Relaxed surfaces of NaZr6C2 (R-3m)

Miller indices refer to the conventional cell with roughly a = 3.3 Å, c = 115.2 Å. A slab's termination, or an adsorbate's site, needn't be the most stable one. Unless it was free, the lattice is the bulk crystal's, which may come from another functional.

A (0001) slab (4 C, 2 Na and 12 Zr atoms, net moment 1.1 μB), relaxed in r2SCAN:
18
Lattice="3.3235 0 0 -1.6618 2.8782 0 0 0 50.063" pbc="T T F"
Na 0 0 7.556
Zr 1.662 0.959 10.615
C 0 1.919 11.841
Zr 0 0 13.12
Zr 0 1.919 16.003
C 0 0 17.257
Zr 1.662 0.959 18.529
Zr 0 0 21.27
Zr 1.662 0.959 23.752
Zr 0 0 26.311
Zr 1.662 0.959 28.793
Zr 0 0 31.534
C 1.662 0.959 32.806
Zr 0 1.919 34.06
Zr 1.662 0.959 36.943
C 0 1.919 38.222
Zr 0 0 39.448
Na 1.662 0.959 42.507
